Relaxed structures from a DFT study of O2 on Se's site in free-standing monolayer PdSe2 (pentagonal)

They can include metastable forms and reference structures, such as a clean host or a free molecule. Learned potentials proposed many of the starting structures, and made any amorphous part.

A slab (O2Pd24Se47, charge +2), relaxed in r2SCAN+rVV10:
73
Lattice="16.9274 11.692 0 -16.9274 11.692 0 0 0 18" pbc="T T F"
Se -14.11 10.159 7.373
Se 4.43 18.902 7.518
Se 4.399 7.225 7.624
Se 10.06 7.238 7.594
Se -8.469 10.138 7.574
Se -2.822 10.156 7.646
Se 8.427 10.151 7.584
Se -12.582 13.058 7.607
Se -6.871 13.08 7.607
Se 4.401 13.084 7.611
Se -8.486 15.987 7.577
Se 2.789 16.029 7.642
Se 8.48 15.988 7.647
Se -2.814 16.06 7.62
Se 2.777 4.296 7.66
Se -6.84 7.215 7.669
Se -1.215 7.199 7.711
Se 2.785 10.165 7.657
Se 14.035 10.225 7.665
Se -1.201 13.114 7.657
Se 10.068 13.106 7.674
Se -1.213 19.068 7.677
Se -2.762 4.204 7.924
Pd -11.911 9.457 8.236
Pd -14.812 12.371 8.154
Pd -0.603 21.318 8.246
Pd 7.841 6.53 8.337
O -16.876 11.711 8.263
Pd -9.101 12.371 8.323
Pd -6.261 15.311 8.342
Pd 2.204 18.29 8.33
Pd 5.003 3.597 8.352
Pd -9.078 6.535 8.37
Pd 2.203 6.527 8.428
Pd -6.257 9.454 8.381
Pd -0.617 9.458 8.435
Pd 5.014 9.459 8.365
Pd 10.637 9.456 8.378
Pd -3.426 12.4 8.384
Pd 2.191 12.402 8.406
Pd 7.834 12.385 8.366
Pd 5.018 15.316 8.361
Pd -0.613 15.368 8.404
Pd -3.43 18.285 8.395
Pd -3.422 6.495 8.489
Pd 10.677 15.303 8.496
Pd -0.531 3.533 8.689
Pd 13.511 12.318 8.7
Se 1.605 20.582 8.95
Se -1.084 1.182 9.026
Se 5.632 5.821 9.095
Se -9.715 8.774 9.083
Se -4.042 8.76 9.146
Se 7.238 8.76 9.111
Se -11.327 11.657 9.068
Se -5.651 11.694 9.105
Se 5.614 11.688 9.113
Se -9.699 14.595 9.093
Se -4.038 14.643 9.103
Se 7.23 14.613 9.145
Se -5.656 17.541 9.093
Se 5.614 17.551 9.084
Se 1.72 2.828 9.211
Se -5.664 5.85 9.228
Se 1.609 8.767 9.176
Se -0.021 11.707 9.186
Se 11.2 11.667 9.167
Se 1.596 14.64 9.159
Se 0.005 17.628 9.154
Se -4.069 20.484 9.169
Se 0.013 5.849 9.256
Se -4.073 2.905 9.415
O -0.882 0.973 10.627

A slab (O2Pd24Se47, charge +2, net moment 2 μB), relaxed in r2SCAN+rVV10:
73
Lattice="16.9274 11.692 0 -16.9274 11.692 0 0 0 18" pbc="T T F"
Se -14.119 10.159 7.374
Se 10.065 7.23 7.539
Se -8.484 15.994 7.549
Se 4.43 18.917 7.51
Se 2.771 4.301 7.647
Se -6.834 7.206 7.646
Se 4.401 7.232 7.584
Se -8.466 10.144 7.565
Se -2.819 10.137 7.621
Se 2.783 10.17 7.618
Se 8.431 10.161 7.567
Se 14.045 10.235 7.625
Se -12.592 13.065 7.595
Se -6.869 13.069 7.555
Se -1.208 13.114 7.613
Se 4.405 13.094 7.594
Se 2.794 16.033 7.603
Se 8.482 15.994 7.634
Se -2.812 16.056 7.558
Se -1.212 19.07 7.632
Se -1.209 7.18 7.737
Se 10.072 13.099 7.656
Se -2.763 4.18 7.946
Pd -11.916 9.465 8.24
Pd -14.816 12.377 8.152
Pd -0.603 21.313 8.223
Pd 5.002 3.604 8.33
Pd 7.845 6.531 8.303
Pd 5.011 9.464 8.34
Pd 10.642 9.453 8.333
O -16.88 11.71 8.258
Pd -9.1 12.376 8.297
Pd -3.431 12.393 8.328
Pd 7.833 12.389 8.348
Pd -6.258 15.307 8.291
Pd 5.017 15.322 8.345
Pd -0.611 15.367 8.348
Pd -3.429 18.283 8.339
Pd 2.203 18.293 8.305
Pd -9.076 6.538 8.354
Pd 2.212 6.536 8.422
Pd -6.253 9.453 8.358
Pd -0.611 9.453 8.409
Pd 2.191 12.408 8.371
Pd -3.422 6.482 8.492
Pd 10.674 15.299 8.488
Pd -0.526 3.526 8.718
Pd 13.506 12.313 8.695
Se -1.091 1.175 9.023
Se -4.033 14.636 9.046
Se -5.651 17.538 9.046
Se 1.596 20.58 8.956
Se 5.632 5.834 9.069
Se -9.713 8.777 9.062
Se -4.04 8.752 9.127
Se 7.233 8.756 9.064
Se -11.326 11.671 9.053
Se -5.655 11.701 9.081
Se -0.024 11.706 9.128
Se 5.615 11.694 9.096
Se -9.698 14.6 9.051
Se 7.23 14.616 9.124
Se 1.596 14.652 9.127
Se -0.003 17.621 9.106
Se 5.616 17.558 9.065
Se -4.061 20.482 9.117
Se 1.732 2.837 9.223
Se -5.67 5.849 9.226
Se 1.62 8.785 9.167
Se 11.192 11.655 9.16
Se 0.037 5.839 9.261
Se -4.092 2.886 9.426
O -0.899 0.957 10.626

A slab (O2Pd24Se47, charge +1, net moment 1 μB), relaxed in r2SCAN+rVV10:
73
Lattice="16.9274 11.692 0 -16.9274 11.692 0 0 0 18" pbc="T T F"
Se -14.047 10.135 7.732
Se -12.436 13.079 7.912
Se 2.846 4.349 8.001
Se 4.452 18.893 7.967
Se 4.419 7.255 8.112
Se -8.428 10.146 8.061
Se -6.823 13.083 8.095
Se 4.399 13.089 8.147
Se -8.44 16.023 8.098
Se 2.787 16.022 8.121
Se -6.832 7.209 8.2
Se 10.092 7.258 8.24
Se -2.815 10.141 8.203
Se 2.785 10.167 8.169
Se 8.457 10.167 8.223
Se -1.215 13.127 8.212
Se 8.474 15.983 8.223
Se -2.826 16.087 8.235
Se -1.257 7.162 8.312
Se 10.075 13.105 8.373
Se -1.283 19.117 8.355
Pd -14.635 12.374 8.494
Se -0.98 1.174 8.626
Pd 5.052 3.613 8.745
Se -2.86 4.14 8.657
Pd -11.879 9.454 8.662
Se 13.931 10.286 8.684
O -16.609 11.709 8.804
Pd -9.055 12.38 8.791
Pd 2.221 18.299 8.788
Pd -9.079 6.542 8.887
Pd 2.221 6.532 8.884
Pd 7.853 6.544 8.9
Pd -6.242 9.456 8.905
Pd 5.008 9.472 8.906
Pd -3.424 12.394 8.94
Pd 2.189 12.404 8.927
Pd -6.246 15.307 8.901
Pd 5.002 15.328 8.888
Pd -0.602 21.346 8.91
Pd -0.614 9.437 8.979
Pd 7.813 12.398 8.967
Pd -0.612 15.381 8.955
Pd -0.493 3.491 9.051
Pd -3.456 6.482 9.132
Pd 10.614 9.46 9.134
Pd -3.456 18.281 9.121
Pd 10.621 15.334 9.193
Se 1.662 20.607 9.379
Se 1.792 2.834 9.498
Se -11.294 11.676 9.468
Se 5.632 5.822 9.586
Se -9.708 8.791 9.557
Se -9.684 14.599 9.556
Se 5.604 17.575 9.588
Se -4.044 8.769 9.727
Se 1.619 8.754 9.702
Se 7.21 8.761 9.69
Se -5.657 11.699 9.653
Se -0.011 11.693 9.704
Se 5.59 11.701 9.684
Se -4.04 14.623 9.688
Se 7.187 14.628 9.711
Se 1.605 14.655 9.683
Se 0.056 17.634 9.685
Se 0.062 5.795 9.757
Se -5.686 17.51 9.757
Se -5.73 5.913 9.864
Pd 13.308 12.335 9.864
Se 11.037 11.685 10.025
Se -4.15 20.407 10.038
O 15.265 12.738 10.188
Se -4.203 2.991 10.268

A slab (O2Pd24Se47, charge +1, net moment 1 μB), relaxed in r2SCAN+rVV10:
73
Lattice="16.9274 11.692 0 -16.9274 11.692 0 0 0 18" pbc="T T F"
O -1.907 21.599 7.59
Se 13.453 10.327 8.128
Se -1.098 18.988 8.524
Se -1.151 1.247 8.633
Se -14.078 10.12 8.574
Se -2.826 10.157 8.642
Se -2.793 16.039 8.571
Se -2.84 4.236 8.676
Se 2.81 4.302 8.739
Se -1.213 7.212 8.652
Se 10.018 7.274 8.721
Se -6.898 13.09 8.721
Se -1.189 13.105 8.672
Se -8.5 16.014 8.747
Se -6.877 7.22 8.794
Se 4.406 7.249 8.813
Se -8.483 10.155 8.774
Se 2.807 10.172 8.828
Se -12.567 13.056 8.779
Se 10.013 13.11 8.81
Se 4.446 18.912 8.802
Se 8.407 10.177 8.859
Se 4.422 13.101 8.873
Se 8.459 16.006 8.893
Se 2.825 16.051 8.864
Pd -0.423 21.241 8.947
O -16.892 11.705 9.212
Pd -14.824 12.362 9.21
Pd -3.373 18.317 9.265
Pd -0.597 3.495 9.383
Pd -3.419 6.513 9.419
Pd -0.628 9.449 9.446
Pd -3.422 12.406 9.381
Pd 13.49 12.367 9.366
Pd -6.247 15.334 9.411
Pd -0.612 15.357 9.425
Pd 4.998 3.601 9.528
Pd 2.181 6.515 9.51
Pd 7.836 6.54 9.543
Pd -11.899 9.466 9.503
Pd -6.249 9.466 9.486
Pd 10.645 9.483 9.513
Pd -9.103 12.392 9.516
Pd 2.196 18.304 9.546
Pd -9.078 6.551 9.612
Pd 5.008 9.468 9.614
Pd 2.188 12.405 9.576
Pd 7.822 12.401 9.633
Pd 5.026 15.332 9.643
Pd 10.694 15.31 9.59
Se -3.953 20.545 9.997
Se -4.01 14.656 10.103
Se -5.556 17.57 10.093
Se 1.535 20.612 10.148
Se 1.58 2.822 10.163
Se -0.052 5.765 10.157
Se -4.012 8.758 10.171
Se -5.62 11.71 10.194
Se -0.053 11.691 10.224
Se 11.286 11.709 10.249
Se -0.055 17.62 10.176
Se -3.964 2.913 10.294
Se 5.621 5.827 10.296
Se -5.606 5.855 10.291
Se 1.552 8.744 10.28
Se -9.692 8.795 10.317
Se -11.324 11.687 10.29
Se -9.698 14.614 10.271
Se 1.551 14.646 10.31
Se 7.223 8.753 10.357
Se 5.607 11.698 10.4
Se 7.236 14.627 10.41
Se 5.628 17.57 10.384

A slab (O2Pd24Se47, charge +1, net moment 1 μB), relaxed in r2SCAN+rVV10:
73
Lattice="16.9274 11.692 0 -16.9274 11.692 0 0 0 18" pbc="T T F"
Se -14.118 10.164 7.367
Se 10.062 7.236 7.514
Se -8.464 10.139 7.546
Se 8.434 10.158 7.519
Se -6.871 13.07 7.549
Se 4.399 13.091 7.55
Se -8.483 15.987 7.516
Se 4.425 18.915 7.485
Se 2.772 4.292 7.637
Se -6.836 7.21 7.635
Se 4.395 7.226 7.557
Se -2.819 10.146 7.606
Se 2.784 10.165 7.589
Se 14.05 10.234 7.635
Se -12.59 13.058 7.588
Se -1.208 13.113 7.598
Se 10.074 13.104 7.623
Se 2.793 16.036 7.587
Se 8.488 15.994 7.606
Se -2.81 16.058 7.56
Se -1.209 19.071 7.644
Se -1.214 7.187 7.697
Se -2.754 4.188 7.925
Pd -11.913 9.462 8.218
Pd -14.815 12.376 8.157
Pd -0.6 21.315 8.233
Pd 5.004 3.599 8.314
Pd -9.077 6.536 8.331
Pd 7.844 6.531 8.267
Pd -6.254 9.453 8.347
Pd 5.013 9.461 8.298
Pd 10.638 9.455 8.313
O -16.879 11.713 8.269
Pd -9.098 12.373 8.285
Pd -3.429 12.397 8.327
Pd 2.193 12.404 8.342
Pd 7.836 12.387 8.305
Pd -6.26 15.308 8.276
Pd 5.017 15.32 8.309
Pd -0.612 15.365 8.346
Pd -3.428 18.284 8.341
Pd 2.204 18.292 8.299
Pd 2.209 6.531 8.392
Pd -0.615 9.455 8.391
Pd -3.421 6.488 8.473
Pd 10.676 15.299 8.464
Pd -0.525 3.529 8.705
Pd 13.507 12.316 8.688
Se -1.095 1.184 9.029
Se 5.638 5.831 9.037
Se -9.716 8.772 9.047
Se 7.235 8.761 9.034
Se -11.318 11.663 9.046
Se 5.618 11.69 9.048
Se -9.695 14.601 9.04
Se -4.041 14.639 9.042
Se -5.656 17.54 9.024
Se 5.615 17.553 9.044
Se 1.604 20.579 8.951
Se -4.041 8.758 9.117
Se 1.614 8.775 9.132
Se -5.65 11.697 9.068
Se -0.016 11.707 9.12
Se 11.19 11.661 9.132
Se 1.597 14.642 9.104
Se 7.226 14.611 9.087
Se 0.007 17.616 9.111
Se -4.075 20.48 9.114
Se 1.728 2.836 9.217
Se -5.664 5.846 9.206
Se 0.03 5.849 9.24
Se -4.089 2.895 9.407
O -0.903 0.965 10.633

A slab (O2Pd24Se47), relaxed in r2SCAN+rVV10:
73
Lattice="16.9274 11.692 0 -16.9274 11.692 0 0 0 18" pbc="T T F"
Se -14.123 10.161 7.371
Se 4.399 7.231 7.518
Se 10.059 7.233 7.472
Se -8.461 10.14 7.538
Se 8.438 10.165 7.495
Se -6.87 13.065 7.527
Se 4.402 13.096 7.54
Se -8.479 15.989 7.494
Se -2.806 16.054 7.529
Se 4.42 18.923 7.486
Se 2.774 4.29 7.613
Se -6.833 7.203 7.613
Se -2.818 10.14 7.579
Se 2.789 10.169 7.556
Se 14.066 10.24 7.605
Se -12.595 13.057 7.575
Se -1.213 13.112 7.571
Se 10.072 13.096 7.589
Se 2.796 16.04 7.574
Se 8.491 15.999 7.588
Se -1.205 19.071 7.627
Se -1.215 7.177 7.675
Se -2.752 4.169 7.91
Pd 7.846 6.532 8.238
Pd -11.915 9.467 8.221
Pd -14.817 12.377 8.156
Pd -0.597 21.311 8.225
Pd 5.005 3.6 8.291
Pd -9.074 6.536 8.317
Pd -6.251 9.449 8.329
Pd 5.014 9.462 8.274
Pd 10.641 9.455 8.275
O -16.882 11.714 8.272
Pd -9.097 12.375 8.27
Pd -3.43 12.393 8.3
Pd 2.195 12.405 8.32
Pd 7.836 12.39 8.284
Pd -6.257 15.307 8.25
Pd 5.018 15.323 8.299
Pd -0.611 15.361 8.321
Pd -3.425 18.282 8.308
Pd 2.203 18.293 8.299
Pd 2.214 6.532 8.36
Pd -0.614 9.449 8.358
Pd 10.674 15.294 8.439
Pd -3.418 6.478 8.453
Pd -0.52 3.525 8.703
Pd 13.501 12.312 8.671
Se -1.11 1.188 9.018
Se 5.639 5.836 9.009
Se -9.715 8.77 9.036
Se 7.235 8.761 9.004
Se -11.314 11.67 9.037
Se 5.624 11.69 9.037
Se -9.696 14.603 9.016
Se -4.041 14.636 9.015
Se -5.653 17.543 8.991
Se 5.621 17.556 9.038
Se 1.6 20.579 8.968
Se -4.039 8.749 9.095
Se 1.613 8.777 9.101
Se -5.647 11.694 9.055
Se -0.014 11.7 9.083
Se 11.184 11.658 9.121
Se 1.594 14.642 9.091
Se 7.227 14.612 9.064
Se 0.005 17.606 9.094
Se -4.074 20.48 9.071
Se 1.732 2.844 9.21
Se -5.658 5.838 9.19
Se 0.042 5.846 9.214
Se -4.103 2.882 9.395
O -0.938 0.975 10.629

A slab (O2Pd24Se47), relaxed in r2SCAN+rVV10:
73
Lattice="16.9274 11.692 0 -16.9274 11.692 0 0 0 18" pbc="T T F"
O -14.662 11.134 7.476
Se 2.876 21.271 7.807
Se -12.688 13.204 8.39
Se -8.454 10.122 8.492
Se 4.506 18.726 8.521
Se -1.173 1.333 8.639
Se 14.054 10.21 8.606
Se -6.893 13.097 8.58
Se -8.488 16.04 8.635
Se -2.78 16.052 8.639
Se -6.854 7.193 8.694
Se 10.039 7.28 8.74
Se -2.781 10.155 8.745
Se -1.175 19.074 8.658
Se -2.792 4.281 8.793
Se -1.176 13.115 8.812
Se 2.831 15.961 8.843
Se 2.703 4.354 8.855
Se -1.17 7.217 8.876
Se 4.36 7.26 8.935
Se 8.44 10.169 8.908
Pd -14.943 12.564 8.9
Se 10.059 13.065 8.87
Se 8.46 15.97 8.856
Pd -11.918 9.372 8.967
Se 2.794 10.164 9.032
Se 4.421 13.058 8.99
Pd -0.564 21.352 9.121
Pd -9.153 12.364 9.169
O 0 0.095 9.28
Pd 4.957 3.618 9.379
Pd -6.264 9.458 9.367
Pd -3.432 12.406 9.425
Pd -6.268 15.324 9.358
Pd -3.392 18.289 9.4
Pd 2.241 18.258 9.37
Pd -9.072 6.544 9.483
Pd -3.416 6.532 9.523
Pd 7.84 6.531 9.522
Pd 13.566 12.379 9.52
Pd -0.605 15.385 9.513
Pd -0.592 3.521 9.567
Pd -0.619 9.468 9.649
Pd 10.688 9.476 9.564
Pd 10.692 15.295 9.581
Pd 2.164 6.54 9.736
Pd 5.022 9.459 9.736
Se -11.456 11.641 9.728
Pd 2.186 12.409 9.735
Pd 7.856 12.388 9.696
Pd 5.043 15.305 9.665
Se 1.689 20.636 9.792
Se -9.747 8.83 10.019
Se -9.749 14.543 10.014
Se -5.679 11.703 10.095
Se -4.051 14.648 10.114
Se -5.604 17.537 10.142
Se -4.071 8.779 10.211
Se 0.029 17.668 10.189
Se -3.978 20.495 10.198
Se 1.597 2.759 10.279
Se -3.997 2.911 10.316
Se 5.643 5.778 10.293
Se -5.639 5.856 10.263
Se 11.337 11.689 10.339
Se 5.64 17.583 10.281
Se -0.051 5.775 10.426
Se 7.256 8.725 10.401
Se -0.059 11.723 10.407
Se 7.263 14.632 10.433
Se 1.562 14.677 10.401
Se 1.552 8.768 10.524
Se 5.657 11.683 10.502

A slab (O2Pd24Se47), relaxed in r2SCAN+rVV10:
73
Lattice="16.9274 11.692 0 -16.9274 11.692 0 0 0 18" pbc="T T F"
O -1.902 21.61 7.582
Se 13.476 10.368 8.152
Se -1.133 1.233 8.546
Se -2.785 16.047 8.55
Se -1.099 18.99 8.498
Se -1.208 7.206 8.641
Se -14.08 10.113 8.567
Se -2.824 10.159 8.625
Se -1.188 13.106 8.649
Se -2.846 4.239 8.673
Se 10.022 7.285 8.706
Se -6.899 13.093 8.702
Se -8.495 16.02 8.722
Se 2.791 4.292 8.752
Se -6.877 7.219 8.803
Se 4.4 7.244 8.796
Se -8.486 10.151 8.768
Se 2.809 10.172 8.816
Se -12.587 13.06 8.768
Se 10.033 13.104 8.849
Se 4.437 18.916 8.811
Se 8.421 10.183 8.854
Se 4.419 13.105 8.873
Se 8.464 16.004 8.9
Se 2.825 16.05 8.862
Pd -0.424 21.246 8.941
Pd -14.84 12.354 9.197
Pd -3.368 18.322 9.249
O -16.89 11.699 9.251
Pd -0.614 3.484 9.378
Pd -3.413 6.515 9.416
Pd -0.628 9.45 9.426
Pd -3.419 12.409 9.362
Pd 13.528 12.383 9.412
Pd -6.245 15.338 9.388
Pd -0.612 15.357 9.411
Pd 4.99 3.599 9.517
Pd 2.177 6.513 9.509
Pd 7.838 6.542 9.521
Pd -11.9 9.47 9.501
Pd -6.25 9.468 9.478
Pd 10.653 9.484 9.525
Pd -9.105 12.393 9.494
Pd 2.189 18.304 9.545
Pd -9.079 6.551 9.618
Pd 5.009 9.464 9.594
Pd 2.186 12.405 9.563
Pd 7.831 12.4 9.644
Pd 5.025 15.332 9.647
Pd 10.697 15.309 9.61
Se -3.943 20.548 9.999
Se -4.008 14.661 10.076
Se -5.552 17.574 10.074
Se 1.525 20.611 10.145
Se 1.545 2.797 10.157
Se -0.052 5.763 10.159
Se -4.011 8.765 10.16
Se -5.616 11.713 10.172
Se -0.056 11.692 10.211
Se -9.701 14.617 10.242
Se -0.064 17.623 10.168
Se -3.957 2.931 10.311
Se 5.624 5.825 10.275
Se -5.593 5.856 10.294
Se 1.548 8.743 10.263
Se -9.694 8.798 10.321
Se 7.223 8.752 10.343
Se -11.326 11.694 10.271
Se 11.316 11.702 10.281
Se 1.545 14.643 10.304
Se 5.612 11.69 10.385
Se 7.235 14.627 10.418
Se 5.628 17.569 10.384

A slab (O2Pd24Se47, charge +1, net moment 1 μB), relaxed in HSE06:
73
Lattice="17.0428 11.6918 0 -17.0428 11.6918 0 0 0 17" pbc="T T F"
O -1.935 21.591 7.159
Se 13.53 10.288 7.642
Se -14.177 10.132 8.142
Se -2.807 16.017 8.144
Se -1.11 18.93 8.054
Se 2.86 4.322 8.23
Se 10.087 7.253 8.191
Se -1.22 13.087 8.247
Se -8.537 15.996 8.245
Se -2.82 4.255 8.306
Se -1.242 7.217 8.268
Se 4.43 7.247 8.283
Se -8.522 10.152 8.34
Se -2.834 10.152 8.27
Se 2.831 10.171 8.314
Se 8.462 10.168 8.279
Se -12.647 13.047 8.317
Se -6.94 13.073 8.288
Se 4.434 13.101 8.34
Se 10.063 13.133 8.262
Se 4.467 18.915 8.316
Se -6.919 7.227 8.365
Se 2.849 16.038 8.357
Se 8.534 16.015 8.39
Se -1.181 1.28 8.45
Pd -0.436 21.181 8.463
O 0.028 0.067 8.737
Pd -14.904 12.387 8.771
Pd -3.399 18.301 8.784
Pd 13.545 12.345 8.865
Pd -6.289 15.328 8.932
Pd -0.555 3.548 8.977
Pd 5.048 3.609 9.006
Pd -3.446 6.517 9.03
Pd 2.216 6.533 9.008
Pd 7.895 6.538 8.987
Pd -11.983 9.467 9.024
Pd -0.619 9.456 9.02
Pd 5.047 9.471 9.05
Pd 10.692 9.474 8.952
Pd -9.161 12.393 9.047
Pd -3.449 12.404 8.972
Pd -0.612 15.34 8.964
Pd 2.222 18.285 9.044
Pd -9.139 6.552 9.117
Pd -6.291 9.467 9.062
Pd 2.209 12.404 9.056
Pd 7.875 12.4 9.053
Pd 5.061 15.329 9.101
Pd 10.762 15.313 9.09
Se -4.037 20.535 9.473
Se -4.058 14.664 9.646
Se -5.601 17.577 9.571
Se 1.661 2.888 9.68
Se -0.004 5.807 9.722
Se 5.68 5.841 9.73
Se 11.329 11.71 9.655
Se -0.024 17.601 9.688
Se 1.535 20.574 9.65
Se -4.028 2.892 9.818
Se -5.658 5.852 9.831
Se -9.777 8.791 9.822
Se -4.058 8.763 9.755
Se 1.597 8.765 9.773
Se 7.269 8.763 9.765
Se -11.388 11.69 9.795
Se -5.66 11.717 9.753
Se -0.02 11.702 9.754
Se 5.663 11.702 9.808
Se -9.766 14.633 9.751
Se 1.574 14.642 9.789
Se 7.276 14.62 9.841
Se 5.675 17.561 9.841

A slab (O2Pd24Se47, charge +1, net moment 1 μB), relaxed in HSE06:
73
Lattice="17.0428 11.6918 0 -17.0428 11.6918 0 0 0 17" pbc="T T F"
Se -14.152 10.137 7.29
Se -12.547 13.071 7.436
Se 2.865 4.348 7.512
Se 4.464 18.9 7.476
Se 4.427 7.251 7.586
Se -8.484 10.148 7.554
Se 2.81 10.166 7.636
Se -6.886 13.082 7.572
Se 4.417 13.092 7.618
Se -8.494 16.022 7.571
Se 2.816 16.024 7.605
Se -6.897 7.213 7.684
Se 10.145 7.26 7.708
Se -2.828 10.14 7.68
Se 8.522 10.168 7.697
Se -1.239 13.125 7.679
Se 8.542 15.984 7.716
Se -2.841 16.081 7.703
Se -1.281 7.165 7.807
Se 10.13 13.114 7.855
Se -1.282 19.107 7.854
Pd -14.741 12.377 8.044
Se -0.941 1.167 8.163
Pd 5.082 3.618 8.219
Se -2.853 4.151 8.206
Pd -11.964 9.459 8.159
Se 14.043 10.271 8.169
Pd 7.902 6.548 8.345
Pd -9.121 12.386 8.26
Pd -6.292 15.31 8.35
Pd 5.036 15.33 8.347
Pd 2.233 18.292 8.276
Pd -9.145 6.545 8.355
Pd 2.229 6.541 8.361
Pd -0.621 9.444 8.437
Pd -6.29 9.463 8.369
Pd 5.038 9.473 8.352
O -16.712 11.716 8.381
Pd -3.453 12.397 8.389
Pd 2.202 12.406 8.374
Pd 7.867 12.401 8.424
Pd -0.622 15.377 8.411
Pd -0.602 21.331 8.433
Pd -0.491 3.498 8.586
Pd -3.49 6.494 8.606
Pd 10.684 9.46 8.586
Pd -3.478 18.278 8.571
Pd 10.691 15.346 8.67
Se -11.355 11.683 8.937
Se 1.661 20.586 8.891
Se 1.804 2.862 9.005
Se 5.677 5.833 9.02
Se -9.781 8.794 9.009
Se -9.759 14.613 8.995
Se 5.652 17.576 9.04
Se 1.62 8.773 9.142
Se 7.244 8.766 9.113
Se -5.689 11.71 9.091
Se -0.005 11.703 9.127
Se 5.638 11.705 9.106
Se -4.081 14.629 9.118
Se 7.225 14.63 9.149
Se 1.601 14.656 9.115
Se 0.059 17.623 9.142
Se 0.06 5.822 9.228
Se -4.084 8.782 9.167
Se -5.714 17.517 9.178
Se -5.77 5.932 9.32
Pd 13.406 12.331 9.318
Se 11.128 11.689 9.457
Se -4.194 20.404 9.472
Se -4.243 2.985 9.71
O 15.346 12.728 9.669

A slab (O2Pd24Se47, charge +2), relaxed in HSE06:
73
Lattice="17.0428 11.6918 0 -17.0428 11.6918 0 0 0 17" pbc="T T F"
Se -14.143 10.133 7.292
Se -12.541 13.067 7.431
Se 2.865 4.334 7.519
Se -8.488 10.141 7.539
Se 4.471 18.889 7.487
Se 4.437 7.237 7.632
Se -6.888 13.088 7.559
Se 4.418 13.087 7.626
Se -8.499 16.023 7.579
Se 2.814 16.016 7.604
Se -6.9 7.213 7.699
Se 10.152 7.261 7.722
Se -2.832 10.136 7.671
Se 2.816 10.156 7.655
Se 8.528 10.169 7.713
Se -1.223 13.117 7.67
Se 8.533 15.972 7.74
Se -2.833 16.087 7.696
Se -1.285 7.169 7.788
Se -1.283 19.115 7.83
Se 10.131 13.118 7.892
Pd -14.733 12.368 8.054
Se -0.935 1.153 8.171
Pd 5.083 3.608 8.231
Se -2.854 4.163 8.199
Pd -11.957 9.451 8.158
Se 14.027 10.268 8.187
Pd -9.119 12.381 8.251
Pd -6.291 15.312 8.344
Pd 2.232 18.287 8.268
Pd -9.145 6.54 8.373
Pd 2.228 6.53 8.365
Pd 7.91 6.548 8.373
Pd -0.623 9.441 8.44
Pd -6.29 9.463 8.358
Pd 5.046 9.466 8.366
O -16.698 11.711 8.402
Pd -3.444 12.396 8.377
Pd 2.2 12.4 8.378
Pd 7.863 12.399 8.443
Pd 5.033 15.324 8.36
Pd -0.617 15.376 8.397
Pd -0.601 21.34 8.424
Pd -0.49 3.497 8.55
Pd -3.49 6.495 8.603
Pd 10.689 9.459 8.605
Pd -3.478 18.279 8.561
Pd 10.69 15.346 8.692
Se -11.355 11.677 8.936
Se 1.663 20.579 8.875
Se 1.799 2.85 9.005
Se 5.69 5.816 9.04
Se -9.771 8.797 9.017
Se -9.753 14.604 9.004
Se 5.651 17.566 9.048
Se 1.621 8.763 9.145
Se 7.257 8.772 9.137
Se -5.686 11.712 9.062
Se -0.008 11.702 9.138
Se 5.628 11.7 9.117
Se -4.073 14.629 9.092
Se 1.603 14.649 9.111
Se 0.049 17.631 9.128
Se 0.049 5.823 9.21
Se -4.084 8.784 9.159
Se 7.218 14.625 9.181
Se -5.71 17.515 9.188
Se -5.77 5.937 9.326
Pd 13.417 12.331 9.334
Se 11.143 11.69 9.473
Se -4.19 20.392 9.49
Se -4.228 2.99 9.708
O 15.354 12.743 9.679

A slab (O2Pd24Se47, charge -1, net moment 1 μB), relaxed in r2SCAN+rVV10:
73
Lattice="16.9274 11.692 0 -16.9274 11.692 0 0 0 18" pbc="T T F"
Se 10.055 7.233 7.378
Se -14.126 10.166 7.351
Se 8.431 10.174 7.422
Se -6.872 13.063 7.415
Se -8.491 15.993 7.411
Se -2.799 16.054 7.449
Se 4.42 18.934 7.436
Se 4.41 7.231 7.472
Se -8.465 10.137 7.463
Se -2.823 10.131 7.499
Se 2.794 10.166 7.493
Se -1.219 13.108 7.492
Se 4.411 13.1 7.48
Se 2.802 16.039 7.516
Se 8.491 15.997 7.533
Se 2.767 4.281 7.616
Se -6.831 7.198 7.551
Se -1.225 7.176 7.635
Se 14.069 10.265 7.562
Se -12.587 13.069 7.553
Se 10.074 13.096 7.554
Se -1.219 19.077 7.622
Se -2.759 4.159 7.917
Pd -14.818 12.38 8.149
Pd -6.269 15.304 8.15
Pd 7.847 6.536 8.165
Pd -11.901 9.476 8.177
Pd 5.02 9.466 8.215
Pd 10.629 9.451 8.202
Pd -9.088 12.374 8.194
Pd -3.437 12.387 8.206
Pd 2.2 12.405 8.25
Pd 7.833 12.394 8.23
Pd 5.024 15.327 8.243
Pd -3.441 18.271 8.239
Pd 2.206 18.287 8.247
Pd -0.597 21.321 8.211
Pd 5.018 3.609 8.256
Pd -9.073 6.536 8.255
Pd 2.223 6.542 8.323
Pd -6.256 9.449 8.251
Pd -0.62 9.451 8.286
O -16.872 11.718 8.284
Pd -0.607 15.346 8.254
Pd -3.425 6.479 8.417
Pd 10.663 15.292 8.408
Pd -0.528 3.52 8.717
Pd 13.496 12.324 8.682
Se 7.241 8.764 8.936
Se -4.051 14.633 8.912
Se -5.681 17.536 8.907
Se 1.608 20.576 8.938
Se -1.111 1.185 9.037
Se 5.653 5.848 8.968
Se -9.703 8.769 8.976
Se -4.046 8.758 9.027
Se 1.611 8.789 9.042
Se -11.291 11.674 8.991
Se -5.659 11.7 8.96
Se -0.013 11.7 8.995
Se 5.622 11.691 8.983
Se -9.679 14.603 8.951
Se 1.599 14.639 9.028
Se 7.227 14.614 9.012
Se 0.015 17.58 9.033
Se 5.623 17.56 8.98
Se -4.082 20.479 8.987
Se -5.67 5.842 9.147
Se 11.161 11.642 9.085
Se 1.737 2.849 9.227
Se 0.049 5.853 9.159
Se -4.124 2.89 9.397
O -0.941 0.956 10.649
